Relaxed structures: I41/a CaZnF4(112) on R-3m SrNiF6(10-10)

1 cell of CaZnF4(112) on 1 of SrNiF6(10-10), with [11-1] along [0001]; the film is strained by +0.1% and −5.0% in the plane and +3.3% along its normal. The learned potential PET-MAD placed the film on the substrate, for up to three pairs of terminations. DFT then relaxed up to 6 Å on each side of the interface, with the rest of the substrate held and the rest of the film rigid, and the same atoms of each slab alone.

The interface (12 Ca, 102 F, 9 Ni, 9 Sr and 12 Zn atoms), relaxed in r2SCAN+rVV10:
144
Lattice="6.6016 0 0 0 7.0419 0 0 0 51.2" pbc="T T F"
F 4.314 7.032 6.626
F 6.526 1.197 7.27
F 6.535 5.846 7.283
Ni 5.45 0 7.979
Sr 2.124 0 8.221
F 4.389 1.268 8.7
F 6.538 3.511 8.705
F 4.393 5.772 8.706
F 2.123 2.315 9.247
F 2.119 4.729 9.242
F 6.509 0.005 9.435
Ni 1.083 3.522 10.036
Sr 4.429 3.521 10.132
F 0.07 2.296 10.817
F 0.068 4.75 10.812
F 2.215 7.038 10.757
F 4.356 1.223 11.434
F 2.225 3.526 11.416
F 4.36 5.82 11.438
Sr 6.588 0 12.141
Ni 3.297 0 12.166
F 4.428 3.521 12.776
F 2.228 1.227 12.869
F 2.228 5.815 12.869
F 6.575 2.294 13.485
F 6.575 4.748 13.485
F 4.374 0 13.578
Sr 2.2 3.521 14.193
Ni 5.501 3.521 14.193
F 0.027 0 14.809
F 4.428 2.294 14.902
F 4.428 4.748 14.902
F 2.174 1.227 15.518
F 2.174 5.815 15.518
F 6.575 3.521 15.611
Ni 1.1 0 16.226
Sr 4.401 0 16.226
F 2.228 3.521 16.842
F 0.027 1.227 16.935
F 0.027 5.815 16.935
F 2.174 0 17.643
F 4.374 2.294 17.55
F 4.374 4.748 17.55
Sr 0 3.521 18.259
Ni 3.301 3.521 18.259
F 4.428 0 18.875
F 2.228 2.294 18.968
F 2.228 4.748 18.968
F 6.575 1.227 19.583
F 6.575 5.815 19.583
F 4.368 3.534 19.671
Sr 2.202 0.003 20.323
Ni 5.503 0.008 20.282
F 4.433 1.244 20.955
F 6.581 3.46 21.042
F 4.434 5.839 21.018
F 2.132 4.709 21.576
F 6.575 0.03 21.696
F 2.144 2.261 21.71
Sr 4.383 3.55 22.32
Ni 1.119 3.525 22.42
F 2.242 6.908 23.041
F 0.071 4.764 23.142
F 0.086 2.343 23.262
F 4.35 1.228 23.506
F 2.262 3.624 23.746
F 4.416 5.78 23.769
Sr 0.086 0 24.299
Ni 3.367 0.043 24.407
F 2.341 1.32 25.066
F 2.373 5.913 25.325
F 4.571 0.288 25.662
F 0.491 0.291 26.655
F 0.718 3.849 26.832
F 4.789 5.128 26.995
F 4.341 2.231 27.459
Zn 1.725 5.495 27.517
Ca 2.063 2.039 27.679
Ca 5.17 0.112 27.88
Zn 5.574 3.692 27.918
F 2.87 6.972 27.947
F 2.588 4.095 28.591
F 0.185 5.731 28.741
F 0.005 2.004 28.804
F 5.15 3.965 29.847
F 2.571 1.802 29.956
F 4.964 0.23 30.126
F 2.141 5.909 30.693
Zn 6.234 2.127 30.766
Ca 3.067 3.86 30.868
Ca 6.473 5.638 30.999
Zn 3.246 0.386 31.077
F 0.823 3.581 31.217
F 0.436 0.681 31.767
F 4.582 2.307 31.798
F 4.381 5.513 32.066
F 2.968 0.632 32.959
F 0.344 5.448 33.226
F 2.78 3.76 33.257
F 6.589 2.46 33.797
Zn 4.166 5.689 33.985
Ca 0.946 0.428 34.081
Ca 4.32 2.195 34.115
Zn 1.097 3.976 34.207
F 5.279 0.16 34.396
F 2.484 5.904 34.936
F 4.928 4.219 34.965
F 2.3 1.992 35.233
F 0.887 4.153 36.126
F 0.699 0.239 36.424
F 4.864 1.927 36.393
F 4.508 5.981 36.963
Zn 2.085 2.168 37.151
Ca 5.467 3.949 37.248
Ca 2.239 5.716 37.281
Zn 5.618 0.455 37.373
F 3.198 3.681 37.562
F 2.847 0.698 38.132
F 0.403 2.383 38.102
F 0.219 5.513 38.399
F 5.408 0.632 39.292
F 5.208 3.845 39.567
F 2.793 5.46 39.58
F 2.365 2.562 40.161
Zn 6.485 5.767 40.288
Ca 3.326 0.505 40.354
Ca 0.111 2.275 40.486
Zn 3.564 4.023 40.639
F 1.045 0.214 40.672
F 4.804 5.907 41.288
F 0.618 4.335 41.365
F 4.633 2.252 41.562
F 3.051 0.444 42.565
F 3.176 4.181 42.581
F 0.506 2.016 42.75
F 0.113 6.214 43.373
Zn 4.226 2.404 43.529
Ca 1.075 4.118 43.585
Ca 4.452 5.993 43.621
Zn 1.449 0.571 43.693
F 5.392 3.922 44.092
F 2.405 2.307 44.417
F 4.949 0.932 44.481
F 2.332 5.954 44.568

The strained slab of I41/a CaZnF4(112) alone (12 Ca, 48 F and 12 Zn atoms), relaxed in r2SCAN+rVV10:
72
Lattice="6.6016 0 0 0 7.0419 0 0 0 32" pbc="T T F"
F 0.859 0.19 7.136
F 4.842 5.216 7.216
F 0.787 3.849 7.273
F 4.408 2.231 7.605
Zn 1.754 5.581 8.007
Ca 5.346 0.16 8.07
Ca 2.12 2.029 8.101
Zn 5.571 3.75 8.169
F 3.087 6.979 8.313
F 2.696 4.126 8.93
F 0.024 1.968 9.103
F 0.139 5.693 9.118
F 5.155 3.897 10.128
F 2.577 1.81 10.318
F 4.994 0.247 10.39
F 2.151 5.93 10.997
Zn 6.232 2.126 11.053
Ca 3.082 3.869 11.205
Ca 6.469 5.644 11.332
Zn 3.311 0.377 11.393
F 0.827 3.587 11.518
F 0.412 0.687 12.095
F 4.589 2.301 12.122
F 4.39 5.517 12.386
F 2.977 0.636 13.28
F 0.352 5.452 13.546
F 2.789 3.764 13.577
F 6.598 2.464 14.117
Zn 4.174 5.693 14.305
Ca 0.955 0.432 14.401
Ca 4.329 2.199 14.435
Zn 1.106 3.98 14.527
F 5.287 0.164 14.716
F 4.936 4.223 15.285
F 2.492 5.908 15.256
F 2.309 1.996 15.553
F 0.896 4.157 16.446
F 0.708 0.243 16.744
F 4.873 1.931 16.713
F 4.517 5.985 17.283
Zn 2.093 2.172 17.471
Ca 5.476 3.953 17.568
Ca 2.248 5.72 17.601
Zn 5.626 0.459 17.694
F 3.206 3.685 17.882
F 0.411 2.387 18.422
F 2.855 0.702 18.452
F 0.228 5.517 18.719
F 5.417 0.636 19.613
F 5.217 3.849 19.887
F 2.801 5.464 19.9
F 2.373 2.566 20.482
Zn 6.493 5.771 20.608
Ca 3.334 0.509 20.674
Ca 0.12 2.278 20.806
F 1.053 0.218 20.992
Zn 3.573 4.027 20.959
F 4.813 5.911 21.608
F 0.627 4.339 21.685
F 4.641 2.256 21.882
F 3.059 0.448 22.885
F 3.185 4.185 22.901
F 0.515 2.02 23.07
F 0.121 6.218 23.693
Zn 4.234 2.408 23.849
Ca 1.083 4.122 23.905
Ca 4.461 5.997 23.941
Zn 1.457 0.575 24.012
F 5.401 3.926 24.412
F 2.413 2.311 24.737
F 4.957 0.936 24.802
F 2.341 5.958 24.888
